Relaxed structures from a DFT study of P on Ru's site at the prismatic ⟨a⟩ edge dislocation in Ru (P63/mmc)

They can include metastable forms and reference structures, such as a clean host or a free molecule. Learned potentials proposed many of the starting structures, and made any amorphous part.

The defect in the dipole's cell (PRu647), relaxed in PBEsol with the first 420 atoms held:
648
Lattice="36.5623 0 0 1.2785 27.9945 0 0 0 8.4954" pbc="T T T"
Ru 24.765 1.202 0.001
Ru 27.54 1.221 0.001
Ru 21.99 1.262 0.001
Ru 30.333 1.317 0.001
Ru 19.19 1.385 0.001
Ru 33.139 1.44 0.001
Ru 16.396 1.511 0.001
Ru 13.59 1.647 0.001
Ru 35.95 1.571 0.001
Ru 2.203 1.706 0.001
Ru 5.069 1.844 0.001
Ru 10.767 1.772 0.001
Ru 7.897 1.909 0.001
Ru 26.142 3.534 0.001
Ru 20.654 3.629 0.001
Ru 23.401 3.554 0.001
Ru 28.887 3.576 0.001
Ru 17.89 3.741 0.001
Ru 31.65 3.666 0.001
Ru 34.426 3.784 0.001
Ru 0.657 3.914 0.001
Ru 15.121 3.865 0.001
Ru 12.313 3.998 0.001
Ru 3.474 4.056 0.001
Ru 9.509 4.143 0.001
Ru 6.395 4.243 0.001
Ru 22.066 5.915 0.001
Ru 24.777 5.869 0.001
Ru 27.488 5.876 0.001
Ru 30.207 5.932 0.001
Ru 19.352 6 0.001
Ru 32.933 6.026 0.001
Ru 16.627 6.112 0.001
Ru 35.669 6.143 0.001
Ru 13.882 6.231 0.001
Ru 1.887 6.271 0.001
Ru 4.671 6.44 0
Ru 8.126 6.424 0.002
Ru 11.076 6.373 0.001
Ru 20.774 8.295 0.001
Ru 18.115 8.397 0.001
Ru 34.137 8.417 0.001
Ru 15.479 8.521 0.001
Ru 36.764 8.554 0.001
Ru 2.775 8.739 0.001
Ru 12.884 8.674 0.001
Ru 5.314 8.927 0
Ru 10.343 8.872 0.001
Ru 7.816 8.973 0
Ru 16.89 10.828 0.001
Ru 1.378 11.002 0.001
Ru 14.286 10.968 0.001
Ru 11.699 11.111 0
Ru 3.963 11.15 0
Ru 9.12 11.232 0
Ru 6.54 11.268 0
Ru 15.657 13.281 0.001
Ru 2.6 13.446 0.001
Ru 13.059 13.422 0.001
Ru 10.453 13.534 0
Ru 5.211 13.555 0
Ru 7.834 13.588 0
Ru 14.404 15.726 0.001
Ru 3.868 15.844 0.001
Ru 11.784 15.834 0.001
Ru 6.508 15.903 0
Ru 9.151 15.898 0
Ru 15.769 18.034 0.001
Ru 2.503 18.141 0.001
Ru 13.133 18.141 0.001
Ru 5.159 18.216 0.001
Ru 7.822 18.243 0
Ru 10.483 18.217 0.001
Ru 17.189 20.329 0.001
Ru 1.092 20.422 0.001
Ru 14.523 20.439 0.001
Ru 3.776 20.514 0.001
Ru 11.845 20.524 0.001
Ru 6.469 20.566 0.001
Ru 9.158 20.57 0.001
Ru 15.982 22.708 0.001
Ru 2.343 22.786 0.001
Ru 13.249 22.813 0.001
Ru 5.077 22.868 0.001
Ru 7.804 22.904 0.001
Ru 10.526 22.884 0.001
Ru 20.261 24.809 0.001
Ru 17.467 24.945 0.001
Ru 34.643 24.894 0.001
Ru 37.432 25.022 0.001
Ru 3.651 25.136 0.001
Ru 14.694 25.067 0.001
Ru 6.417 25.216 0.001
Ru 9.171 25.229 0.001
Ru 11.925 25.176 0.001
Ru 21.782 27.03 0.001
Ru 30.282 26.962 0.001
Ru 33.114 27.098 0.001
Ru 18.981 27.157 0.001
Ru 35.924 27.229 0.001
Ru 16.175 27.292 0.001
Ru 2.173 27.36 0.001
Ru 13.38 27.418 0.001
Ru 4.981 27.483 0.001
Ru 10.567 27.534 0.001
Ru 7.786 27.562 0.001
Ru 26.152 0.435 2.125
Ru 23.372 0.461 2.125
Ru 28.958 0.516 2.125
Ru 20.559 0.578 2.125
Ru 31.766 0.639 2.125
Ru 17.763 0.703 2.125
Ru 14.957 0.839 2.125
Ru 34.579 0.771 2.125
Ru 0.827 0.902 2.125
Ru 3.659 1.037 2.125
Ru 12.157 0.965 2.125
Ru 6.496 1.134 2.125
Ru 9.307 1.102 2.125
Ru 22.014 2.82 2.125
Ru 24.768 2.768 2.125
Ru 27.522 2.782 2.125
Ru 19.245 2.928 2.125
Ru 30.288 2.863 2.125
Ru 16.472 3.05 2.125
Ru 33.07 2.978 2.125
Ru 35.86 3.106 2.125
Ru 2.108 3.243 2.125
Ru 13.678 3.187 2.125
Ru 10.872 3.315 2.124
Ru 4.968 3.399 2.125
Ru 7.934 3.515 2.124
Ru 23.413 5.112 2.125
Ru 26.134 5.093 2.125
Ru 28.861 5.13 2.125
Ru 20.689 5.183 2.125
Ru 31.595 5.213 2.125
Ru 17.957 5.288 2.125
Ru 34.339 5.323 2.125
Ru 0.541 5.446 2.125
Ru 15.217 5.404 2.125
Ru 12.43 5.527 2.125
Ru 3.346 5.568 2.125
Ru 6.318 5.638 2.125
Ru 9.603 5.611 2.124
Ru 19.414 7.556 2.125
Ru 16.748 7.666 2.125
Ru 35.508 7.695 2.125
Ru 1.57 7.84 2.125
Ru 14.112 7.795 2.125
Ru 4.108 8.04 2.125
Ru 6.596 8.019 2.122
Ru 11.534 7.96 2.124
Ru 9.025 8.075 2.125
Ru 18.169 9.961 2.125
Ru 15.552 10.085 2.125
Ru 36.681 10.11 2.125
Ru 12.957 10.219 2.124
Ru 2.706 10.267 2.124
Ru 5.28 10.43 2.124
Ru 10.38 10.374 2.124
Ru 7.823 10.495 2.124
Ru 16.926 12.399 2.125
Ru 14.328 12.541 2.125
Ru 1.331 12.571 2.125
Ru 3.927 12.704 2.124
Ru 11.735 12.678 2.124
Ru 6.529 12.803 2.124
Ru 9.135 12.777 2.124
Ru 15.679 14.852 2.125
Ru 2.579 14.997 2.124
Ru 13.073 14.981 2.124
Ru 5.198 15.096 2.124
Ru 7.83 15.126 2.124
Ru 10.457 15.081 2.124
Ru 14.427 17.294 2.125
Ru 3.847 17.399 2.124
Ru 11.796 17.395 2.124
Ru 6.497 17.454 2.124
Ru 9.149 17.451 2.124
Ru 15.822 19.598 2.125
Ru 2.46 19.695 2.125
Ru 13.163 19.7 2.124
Ru 5.136 19.769 2.124
Ru 7.815 19.795 2.124
Ru 10.493 19.772 2.124
Ru 17.312 21.883 2.125
Ru 1.005 21.973 2.125
Ru 14.585 21.995 2.125
Ru 3.73 22.066 2.125
Ru 6.45 22.121 2.124
Ru 9.16 22.127 2.124
Ru 11.872 22.081 2.124
Ru 18.818 24.131 2.125
Ru 36.076 24.216 2.125
Ru 2.289 24.333 2.125
Ru 16.049 24.255 2.125
Ru 5.052 24.422 2.124
Ru 10.537 24.442 2.125
Ru 13.284 24.367 2.125
Ru 7.796 24.463 2.124
Ru 20.35 26.348 2.125
Ru 34.553 26.429 2.125
Ru 17.544 26.485 2.125
Ru 14.748 26.611 2.125
Ru 37.363 26.559 2.125
Ru 3.606 26.682 2.125
Ru 11.949 26.733 2.125
Ru 6.4 26.777 2.125
Ru 9.174 26.795 2.124
Ru 24.765 1.202 4.249
Ru 27.54 1.221 4.249
Ru 21.99 1.262 4.249
Ru 30.333 1.317 4.249
Ru 19.19 1.385 4.249
Ru 33.139 1.44 4.249
Ru 16.396 1.511 4.249
Ru 13.59 1.647 4.249
Ru 35.95 1.571 4.249
Ru 2.203 1.706 4.249
Ru 5.069 1.844 4.248
Ru 10.767 1.772 4.249
Ru 7.897 1.909 4.248
Ru 26.142 3.534 4.249
Ru 20.654 3.629 4.249
Ru 23.401 3.554 4.249
Ru 28.887 3.576 4.249
Ru 17.89 3.741 4.249
Ru 31.65 3.666 4.249
Ru 34.426 3.784 4.249
Ru 0.657 3.914 4.249
Ru 15.121 3.864 4.249
Ru 12.313 3.998 4.249
Ru 3.474 4.056 4.248
Ru 9.509 4.143 4.249
Ru 6.395 4.243 4.249
Ru 22.066 5.915 4.249
Ru 24.777 5.869 4.249
Ru 27.488 5.876 4.249
Ru 30.207 5.932 4.249
Ru 19.352 6 4.249
Ru 32.933 6.026 4.249
Ru 16.627 6.112 4.249
Ru 35.669 6.143 4.249
Ru 13.882 6.231 4.248
Ru 1.887 6.271 4.248
Ru 4.671 6.439 4.248
Ru 8.126 6.424 4.25
Ru 11.076 6.373 4.249
Ru 20.774 8.295 4.249
Ru 18.115 8.397 4.249
Ru 34.137 8.417 4.249
Ru 15.479 8.521 4.249
Ru 36.764 8.554 4.249
Ru 2.775 8.739 4.248
Ru 12.884 8.674 4.248
Ru 5.314 8.927 4.248
Ru 10.343 8.872 4.249
Ru 7.816 8.973 4.247
Ru 16.89 10.828 4.249
Ru 1.378 11.002 4.248
Ru 14.286 10.968 4.249
Ru 11.699 11.111 4.248
Ru 3.963 11.15 4.248
Ru 9.12 11.232 4.248
Ru 6.54 11.268 4.248
Ru 15.657 13.281 4.249
Ru 2.6 13.446 4.248
Ru 13.059 13.422 4.248
Ru 10.453 13.534 4.248
Ru 5.211 13.555 4.248
Ru 7.834 13.588 4.248
Ru 14.404 15.726 4.248
Ru 3.868 15.844 4.248
Ru 11.784 15.834 4.248
Ru 6.508 15.903 4.248
Ru 9.151 15.898 4.248
Ru 15.769 18.034 4.249
Ru 2.503 18.141 4.248
Ru 13.133 18.141 4.248
Ru 5.159 18.216 4.248
Ru 7.822 18.243 4.248
Ru 10.483 18.217 4.248
Ru 17.189 20.329 4.249
Ru 1.092 20.422 4.249
Ru 14.523 20.439 4.248
Ru 3.776 20.514 4.248
Ru 11.845 20.524 4.248
Ru 6.469 20.566 4.248
Ru 9.158 20.57 4.248
Ru 15.982 22.708 4.249
Ru 2.343 22.786 4.249
Ru 13.249 22.813 4.248
Ru 5.077 22.868 4.248
Ru 7.804 22.904 4.248
Ru 10.526 22.884 4.248
Ru 20.261 24.809 4.249
Ru 17.467 24.945 4.249
Ru 34.643 24.894 4.249
Ru 37.432 25.022 4.249
Ru 3.651 25.136 4.249
Ru 14.694 25.067 4.249
Ru 6.417 25.216 4.248
Ru 9.171 25.229 4.248
Ru 11.925 25.176 4.248
Ru 21.782 27.03 4.249
Ru 30.282 26.962 4.249
Ru 33.114 27.098 4.249
Ru 18.981 27.157 4.249
Ru 35.924 27.229 4.249
Ru 16.175 27.292 4.249
Ru 2.173 27.36 4.249
Ru 13.38 27.418 4.249
Ru 4.981 27.483 4.249
Ru 10.567 27.534 4.248
Ru 7.786 27.562 4.248
Ru 26.152 0.435 6.373
Ru 23.372 0.461 6.373
Ru 28.958 0.516 6.373
Ru 20.559 0.578 6.373
Ru 31.766 0.639 6.373
Ru 17.763 0.703 6.373
Ru 14.957 0.839 6.372
Ru 34.579 0.771 6.373
Ru 0.827 0.902 6.372
Ru 3.659 1.037 6.372
Ru 12.157 0.965 6.373
Ru 6.496 1.134 6.372
Ru 9.307 1.102 6.372
Ru 22.014 2.82 6.373
Ru 24.768 2.768 6.373
Ru 27.522 2.782 6.373
Ru 19.245 2.928 6.373
Ru 30.288 2.863 6.373
Ru 16.472 3.05 6.373
Ru 33.07 2.978 6.373
Ru 35.86 3.106 6.372
Ru 2.108 3.243 6.372
Ru 13.678 3.187 6.373
Ru 10.872 3.315 6.372
Ru 4.968 3.399 6.372
Ru 7.934 3.515 6.372
Ru 23.413 5.112 6.373
Ru 26.134 5.093 6.373
Ru 28.861 5.13 6.373
Ru 20.689 5.183 6.373
Ru 31.595 5.213 6.373
Ru 17.957 5.288 6.373
Ru 34.339 5.323 6.372
Ru 0.541 5.446 6.372
Ru 15.217 5.404 6.373
Ru 12.43 5.527 6.373
Ru 3.346 5.568 6.373
Ru 6.318 5.638 6.373
Ru 9.602 5.611 6.372
Ru 19.414 7.556 6.373
Ru 16.748 7.666 6.373
Ru 35.508 7.695 6.373
Ru 1.57 7.84 6.373
Ru 14.112 7.795 6.372
Ru 4.108 8.04 6.372
Ru 6.596 8.019 6.37
Ru 11.534 7.96 6.372
Ru 9.025 8.075 6.372
Ru 18.169 9.961 6.373
Ru 15.552 10.085 6.372
Ru 36.681 10.11 6.372
Ru 12.957 10.219 6.372
Ru 2.706 10.267 6.372
Ru 5.28 10.43 6.371
Ru 10.38 10.374 6.372
Ru 7.823 10.495 6.371
Ru 16.926 12.399 6.372
Ru 14.328 12.541 6.372
Ru 1.331 12.571 6.372
Ru 3.927 12.704 6.372
Ru 11.735 12.678 6.372
Ru 6.529 12.803 6.371
Ru 9.135 12.777 6.371
Ru 15.679 14.852 6.372
Ru 2.579 14.997 6.372
Ru 13.073 14.981 6.372
Ru 5.198 15.096 6.371
Ru 7.83 15.126 6.372
Ru 10.457 15.081 6.371
Ru 14.427 17.294 6.372
Ru 3.847 17.399 6.372
Ru 11.796 17.395 6.372
Ru 6.497 17.454 6.372
Ru 9.149 17.451 6.372
Ru 15.822 19.598 6.372
Ru 2.46 19.695 6.372
Ru 13.163 19.7 6.372
Ru 5.136 19.769 6.372
Ru 7.815 19.795 6.372
Ru 10.493 19.772 6.372
Ru 17.312 21.883 6.372
Ru 1.005 21.973 6.372
Ru 14.585 21.995 6.372
Ru 3.73 22.066 6.372
Ru 6.45 22.121 6.372
Ru 9.16 22.127 6.372
Ru 11.872 22.081 6.372
Ru 18.818 24.131 6.372
Ru 36.076 24.216 6.373
Ru 2.289 24.333 6.372
Ru 16.049 24.255 6.372
Ru 5.052 24.422 6.372
Ru 10.537 24.442 6.372
Ru 13.284 24.367 6.372
Ru 7.796 24.463 6.372
Ru 20.35 26.348 6.372
Ru 34.553 26.429 6.373
Ru 17.544 26.485 6.372
Ru 14.748 26.611 6.372
Ru 37.363 26.559 6.372
Ru 3.606 26.682 6.372
Ru 11.949 26.733 6.372
Ru 6.4 26.777 6.372
Ru 9.174 26.795 6.372
Ru 23.444 8.226 0.001
Ru 26.122 8.2 0.001
Ru 28.802 8.227 0.001
Ru 31.477 8.305 0.002
Ru 24.787 10.545 0.002
Ru 27.44 10.542 0
Ru 22.142 10.602 0.001
Ru 30.09 10.598 0.003
Ru 19.51 10.704 0.001
Ru 32.725 10.705 0.001
Ru 35.343 10.842 0.001
Ru 23.48 12.916 0.001
Ru 26.106 12.865 0
Ru 28.74 12.897 0.001
Ru 20.865 13.019 0.002
Ru 31.356 13.002 0.001
Ru 18.258 13.145 0.002
Ru 33.963 13.14 0.002
Ru 36.562 13.297 0.001
Ru 22.207 15.32 0
Ru 32.603 15.427 0.001
Ru 19.614 15.457 0
Ru 17.013 15.597 0.001
Ru 35.198 15.59 0
Ru 1.245 15.732 0.001
Ru 23.574 17.626 0.007
Ru 31.222 17.727 0.008
Ru 20.993 17.776 0.003
Ru 18.393 17.91 0.002
Ru 33.811 17.886 0.003
Ru 36.426 18.023 0.002
Ru 24.932 19.908 0.038
Ru 29.832 19.955 0.017
Ru 19.832 20.2 0.002
Ru 34.991 20.302 0.002
Ru 24.32 22.377 0.005
Ru 27.595 22.365 0.018
Ru 30.594 22.426 0.002
Ru 21.503 22.469 0.001
Ru 18.721 22.59 0.001
Ru 33.397 22.552 0
Ru 36.161 22.676 0.001
Ru 28.967 24.591 0.002
Ru 23.067 24.682 0.001
Ru 31.828 24.754 0.001
Ru 24.63 26.896 0.001
Ru 27.443 26.861 0.001
Ru 24.78 7.428 2.125
Ru 27.47 7.431 2.125
Ru 22.092 7.471 2.125
Ru 30.161 7.485 2.125
Ru 32.847 7.575 2.125
Ru 23.454 9.782 2.125
Ru 26.115 9.752 2.125
Ru 28.778 9.779 2.125
Ru 20.804 9.856 2.125
Ru 31.432 9.861 2.125
Ru 34.068 9.975 2.125
Ru 24.794 12.109 2.125
Ru 27.429 12.091 2.124
Ru 22.155 12.164 2.125
Ru 30.06 12.165 2.125
Ru 19.536 12.272 2.125
Ru 32.688 12.267 2.125
Ru 35.297 12.41 2.125
Ru 26.089 14.395 2.124
Ru 28.734 14.439 2.125
Ru 23.489 14.473 2.124
Ru 20.881 14.579 2.125
Ru 31.33 14.564 2.125
Ru 18.283 14.717 2.125
Ru 33.934 14.704 2.125
Ru 36.532 14.86 2.125
P 27.403 16.599 2.126
Ru 24.88 16.758 2.124
Ru 29.91 16.845 2.125
Ru 22.277 16.885 2.124
Ru 19.666 17.03 2.125
Ru 32.527 16.992 2.125
Ru 17.051 17.168 2.125
Ru 35.146 17.155 2.125
Ru 1.209 17.294 2.125
Ru 26.204 19.033 2.126
Ru 23.621 19.129 2.124
Ru 28.584 19.118 2.124
Ru 21.075 19.33 2.125
Ru 31.157 19.257 2.125
Ru 33.727 19.447 2.125
Ru 18.467 19.474 2.125
Ru 36.359 19.581 2.125
Ru 25.741 21.542 2.122
Ru 22.851 21.627 2.124
Ru 29.283 21.553 2.125
Ru 32.058 21.725 2.125
Ru 20.051 21.764 2.125
Ru 34.832 21.855 2.125
Ru 27.519 23.758 2.125
Ru 24.426 23.867 2.124
Ru 30.468 23.946 2.125
Ru 21.625 23.999 2.125
Ru 33.28 24.085 2.125
Ru 26.041 26.088 2.125
Ru 23.167 26.226 2.125
Ru 28.868 26.15 2.125
Ru 31.738 26.294 2.125
Ru 23.444 8.226 4.248
Ru 26.122 8.2 4.249
Ru 28.802 8.227 4.249
Ru 31.477 8.305 4.248
Ru 24.787 10.545 4.247
Ru 27.44 10.542 4.249
Ru 22.142 10.602 4.249
Ru 30.09 10.598 4.247
Ru 19.51 10.704 4.249
Ru 32.725 10.704 4.249
Ru 35.343 10.842 4.248
Ru 23.48 12.916 4.249
Ru 26.106 12.865 4.25
Ru 28.739 12.897 4.249
Ru 20.865 13.018 4.248
Ru 31.356 13.002 4.249
Ru 18.258 13.145 4.248
Ru 33.964 13.14 4.248
Ru 36.562 13.297 4.248
Ru 22.206 15.321 4.249
Ru 32.603 15.427 4.248
Ru 19.614 15.458 4.249
Ru 17.013 15.597 4.248
Ru 35.198 15.59 4.249
Ru 1.245 15.732 4.248
Ru 23.573 17.625 4.242
Ru 31.223 17.727 4.242
Ru 20.993 17.776 4.246
Ru 18.393 17.91 4.248
Ru 33.811 17.886 4.246
Ru 36.426 18.023 4.247
Ru 24.931 19.909 4.211
Ru 29.832 19.955 4.232
Ru 19.832 20.2 4.247
Ru 34.991 20.302 4.248
Ru 24.321 22.377 4.245
Ru 27.595 22.365 4.233
Ru 30.594 22.427 4.248
Ru 21.504 22.469 4.248
Ru 18.721 22.59 4.249
Ru 33.397 22.552 4.25
Ru 36.161 22.676 4.249
Ru 28.968 24.591 4.249
Ru 23.067 24.683 4.25
Ru 31.829 24.754 4.25
Ru 24.63 26.895 4.249
Ru 27.443 26.861 4.25
Ru 24.807 15.22 4.257
Ru 27.407 15.191 4.259
Ru 30.007 15.293 4.255
Ru 26.14 17.495 4.256
Ru 28.638 17.568 4.253
Ru 22.421 20.042 4.252
Ru 32.366 20.157 4.251
Ru 25.992 24.485 4.252
Ru 27.354 19.999 4.366
Ru 24.779 7.426 6.373
Ru 27.47 7.431 6.373
Ru 22.092 7.472 6.373
Ru 30.162 7.484 6.373
Ru 32.846 7.576 6.373
Ru 23.454 9.78 6.373
Ru 26.114 9.753 6.373
Ru 28.779 9.78 6.373
Ru 20.803 9.855 6.373
Ru 31.433 9.858 6.373
Ru 34.07 9.973 6.373
Ru 24.785 12.095 6.372
Ru 27.43 12.092 6.373
Ru 30.07 12.15 6.372
Ru 22.153 12.164 6.372
Ru 19.534 12.271 6.373
Ru 32.691 12.267 6.373
Ru 35.299 12.408 6.372
Ru 26.1 14.402 6.373
Ru 28.732 14.436 6.373
Ru 23.485 14.461 6.372
Ru 20.88 14.577 6.372
Ru 31.337 14.55 6.372
Ru 18.281 14.716 6.373
Ru 33.936 14.702 6.372
Ru 36.534 14.859 6.373
Ru 27.402 16.719 6.372
Ru 24.821 16.758 6.372
Ru 29.975 16.838 6.373
Ru 22.247 16.889 6.372
Ru 19.658 17.03 6.373
Ru 32.557 16.995 6.372
Ru 17.05 17.168 6.373
Ru 35.153 17.156 6.372
Ru 1.211 17.294 6.372
Ru 26.111 18.999 6.371
Ru 28.646 19.044 6.372
Ru 23.609 19.13 6.372
Ru 21.062 19.321 6.372
Ru 31.165 19.252 6.372
Ru 33.737 19.44 6.373
Ru 18.464 19.474 6.373
Ru 36.362 19.581 6.373
Ru 25.781 21.548 6.373
Ru 29.255 21.543 6.374
Ru 22.858 21.626 6.372
Ru 32.049 21.723 6.373
Ru 20.055 21.763 6.373
Ru 34.83 21.855 6.373
Ru 27.528 23.744 6.372
Ru 24.428 23.849 6.372
Ru 30.462 23.934 6.373
Ru 21.626 23.998 6.372
Ru 33.28 24.084 6.373
Ru 26.039 26.087 6.373
Ru 28.871 26.148 6.373
Ru 23.171 26.225 6.373
Ru 31.734 26.291 6.373
Ru 27.354 19.999 8.379
Ru 24.807 15.22 8.488
Ru 27.407 15.191 8.486
Ru 30.007 15.293 8.489
Ru 26.14 17.495 8.489
Ru 28.638 17.568 8.491
Ru 22.421 20.042 8.493
Ru 32.366 20.157 8.494
Ru 25.991 24.485 8.494
